Relaxed structures: P-3m1 Ho2O2Se(0001) on Fm-3m KH(100)

6 cells of Ho2O2Se(0001) on 5 of KH(100), with [11-20] along [011]; the film is strained by +4.9% and +1.0% in the plane and −2.0% along its normal. The learned potential PET-MAD placed the film on the substrate, for up to three pairs of terminations. DFT then relaxed up to 6 Å on each side of the interface, with the rest of the substrate held and the rest of the film rigid, and the same atoms of each slab alone.

The interface (35 H, 36 Ho, 35 K, 36 O and 18 Se atoms), relaxed in r2SCAN+rVV10:
160
Lattice="3.9764 0 0 0 19.882 0 0 0 51.2" pbc="T T F"
K 3.976 0 6.641
K 3.976 3.976 6.641
K 3.976 7.953 6.641
K 3.976 11.929 6.641
K 3.976 15.906 6.641
H 1.983 1.987 6.687
H 1.983 5.963 6.687
H 1.983 9.94 6.687
H 1.983 13.916 6.687
H 1.983 17.892 6.687
H 3.975 0.004 9.451
K 1.997 1.996 9.454
H 3.975 3.98 9.451
K 1.997 5.973 9.454
H 3.975 7.957 9.451
K 1.997 9.949 9.454
H 3.975 11.933 9.451
K 1.997 13.925 9.454
H 3.975 15.909 9.451
K 1.997 17.902 9.454
K 0 0 12.261
H 1.988 1.988 12.261
K 0 3.976 12.261
H 1.988 5.965 12.261
K 0 7.953 12.261
H 1.988 9.941 12.261
K 0 11.929 12.261
H 1.988 13.917 12.261
K 0 15.906 12.261
H 1.988 17.894 12.261
H 0 0 15.073
K 1.988 1.988 15.073
H 0 3.976 15.073
K 1.988 5.965 15.073
H 0 7.953 15.073
K 1.988 9.941 15.073
H 0 11.929 15.073
K 1.988 13.917 15.073
H 0 15.906 15.073
K 1.988 17.894 15.073
K 0 0 17.885
H 1.988 1.988 17.885
K 0 3.976 17.885
H 1.988 5.965 17.885
K 0 7.953 17.885
H 1.988 9.941 17.885
K 0 11.929 17.885
H 1.988 13.917 17.885
K 0 15.906 17.885
H 1.988 17.894 17.885
K 2.024 2.014 20.613
H 0.079 3.867 20.631
K 2.093 5.928 20.635
H 3.945 0.107 20.727
H 0.07 7.955 20.707
K 1.994 9.87 20.744
K 1.87 13.896 20.739
H 3.867 15.936 20.672
K 1.895 17.904 20.677
H 3.895 11.806 20.803
H 2.292 5.76 23.185
H 1.454 13.836 23.369
H 1.68 18.067 23.352
K 0.409 3.954 23.524
K 3.917 16.028 23.541
K 0.342 7.609 23.639
K 3.552 19.866 23.568
K 3.353 12.017 23.778
H 2.511 2.285 24.321
H 2.561 9.364 24.319
O 2.836 0.066 26.172
O 0.696 3.645 26.176
O 2.841 6.916 26.189
O 0.707 10.374 26.199
O 0.733 16.682 26.235
O 2.837 13.487 26.287
Ho 2.713 2.444 26.557
Ho 2.724 9.176 26.558
Ho 0.833 18.925 26.805
Ho 0.77 5.798 26.851
Ho 0.806 12.421 26.928
Ho 2.751 15.64 26.885
Se 0.786 1.339 28.624
Se 2.764 4.643 28.683
Se 0.788 8.03 28.664
Se 2.773 11.286 28.734
Se 2.78 17.891 28.723
Se 0.782 14.621 28.774
Ho 2.771 0.262 30.616
Ho 0.782 3.563 30.62
Ho 2.77 6.883 30.609
Ho 0.784 10.174 30.631
Ho 2.771 13.488 30.651
Ho 0.786 16.82 30.652
O 2.772 2.471 31.164
O 0.784 5.784 31.164
O 2.772 9.098 31.164
O 0.784 12.412 31.164
O 2.772 15.725 31.164
O 0.784 19.039 31.164
O 2.771 0.226 32.839
O 0.782 3.54 32.839
O 2.771 6.853 32.839
O 0.782 10.167 32.839
O 2.771 13.481 32.839
O 0.782 16.794 32.839
Ho 2.772 2.45 33.377
Ho 0.783 5.764 33.377
Ho 2.772 9.078 33.377
Ho 0.783 12.392 33.377
Ho 2.772 15.705 33.377
Ho 0.783 19.019 33.377
Se 0.782 1.348 35.307
Se 2.77 4.661 35.307
Se 0.782 7.975 35.307
Se 2.77 11.289 35.307
Se 0.782 14.602 35.307
Se 2.77 17.916 35.307
Ho 2.772 0.246 37.237
Ho 0.783 3.56 37.237
Ho 2.772 6.873 37.237
Ho 0.783 10.187 37.237
Ho 2.772 13.501 37.237
Ho 0.783 16.814 37.237
O 2.772 2.471 37.774
O 0.784 5.784 37.774
O 2.772 9.098 37.774
O 0.784 12.412 37.774
O 2.772 15.725 37.774
O 0.784 19.039 37.774
O 2.771 0.226 39.449
O 0.782 3.54 39.449
O 2.771 6.853 39.449
O 0.782 10.167 39.449
O 2.771 13.481 39.449
O 0.782 16.794 39.449
Ho 2.769 2.452 40.005
Ho 0.78 5.766 40.005
Ho 2.769 9.079 40.005
Ho 0.78 12.393 40.005
Ho 2.769 15.707 40.005
Ho 0.78 19.02 40.005
Se 0.78 1.347 41.976
Se 2.768 4.661 41.976
Se 0.78 7.975 41.976
Se 2.768 11.288 41.976
Se 0.78 14.602 41.976
Se 2.768 17.916 41.976
Ho 2.77 0.242 43.949
Ho 0.782 3.555 43.949
Ho 2.77 6.869 43.949
Ho 0.782 10.183 43.949
Ho 2.77 13.496 43.949
Ho 0.782 16.81 43.949
O 2.772 2.449 44.488
O 0.784 5.762 44.488
O 2.772 9.076 44.488
O 0.784 12.39 44.488
O 2.772 15.703 44.488
O 0.784 19.017 44.488

The strained slab of P-3m1 Ho2O2Se(0001) alone (36 Ho, 36 O and 18 Se atoms), relaxed in r2SCAN+rVV10:
90
Lattice="3.9764 0 0 0 19.882 0 0 0 32" pbc="T T F"
O 2.765 0.232 6.925
O 0.776 3.546 6.925
O 2.764 6.859 6.925
O 0.777 10.173 6.925
O 2.764 13.487 6.925
O 0.778 16.8 6.925
Ho 2.766 2.432 7.459
Ho 0.777 5.745 7.46
Ho 2.764 9.059 7.459
Ho 0.777 12.373 7.46
Ho 2.764 15.686 7.459
Ho 0.777 19 7.459
Se 0.777 1.335 9.39
Se 2.765 4.649 9.39
Se 0.777 7.963 9.39
Se 2.765 11.276 9.39
Se 0.777 14.59 9.39
Se 2.765 17.904 9.39
Ho 2.765 0.231 11.322
Ho 0.777 3.545 11.322
Ho 2.765 6.859 11.322
Ho 0.777 10.172 11.322
Ho 2.765 13.486 11.322
Ho 0.777 16.799 11.322
O 2.765 2.454 11.858
O 0.777 5.768 11.858
O 2.765 9.082 11.858
O 0.777 12.395 11.858
O 2.765 15.709 11.858
O 0.777 19.023 11.858
O 2.764 0.21 13.533
O 0.776 3.523 13.533
O 2.764 6.837 13.533
O 0.776 10.151 13.533
O 2.764 13.464 13.533
O 0.776 16.778 13.533
Ho 2.765 2.434 14.07
Ho 0.777 5.748 14.07
Ho 2.765 9.062 14.07
Ho 0.777 12.375 14.07
Ho 2.765 15.689 14.07
Ho 0.777 19.003 14.07
Se 0.775 1.331 16
Se 2.764 4.645 16
Se 0.775 7.959 16
Se 2.764 11.273 16
Se 0.775 14.586 16
Se 2.764 17.9 16
Ho 2.765 0.23 17.93
Ho 0.777 3.543 17.93
Ho 2.765 6.857 17.93
Ho 0.777 10.171 17.93
Ho 2.765 13.484 17.93
Ho 0.777 16.798 17.93
O 2.765 2.454 18.468
O 0.777 5.768 18.468
O 2.765 9.082 18.468
O 0.777 12.395 18.468
O 2.765 15.709 18.468
O 0.777 19.023 18.468
O 2.764 0.21 20.142
O 0.776 3.523 20.142
O 2.764 6.837 20.142
O 0.776 10.151 20.142
O 2.764 13.464 20.142
O 0.776 16.778 20.142
Ho 2.762 2.436 20.699
Ho 0.774 5.75 20.699
Ho 2.762 9.063 20.699
Ho 0.774 12.377 20.699
Ho 2.762 15.691 20.699
Ho 0.774 19.004 20.699
Se 0.774 1.331 22.67
Se 2.762 4.645 22.67
Se 0.774 7.958 22.67
Se 2.762 11.272 22.67
Se 0.774 14.586 22.67
Se 2.762 17.899 22.67
Ho 2.764 0.225 24.643
Ho 0.775 3.539 24.643
Ho 2.764 6.853 24.643
Ho 0.775 10.166 24.643
Ho 2.764 13.48 24.643
Ho 0.775 16.794 24.643
O 2.765 2.433 25.181
O 0.777 5.746 25.181
O 2.765 9.06 25.181
O 0.777 12.373 25.181
O 2.765 15.687 25.181
O 0.777 19.001 25.181
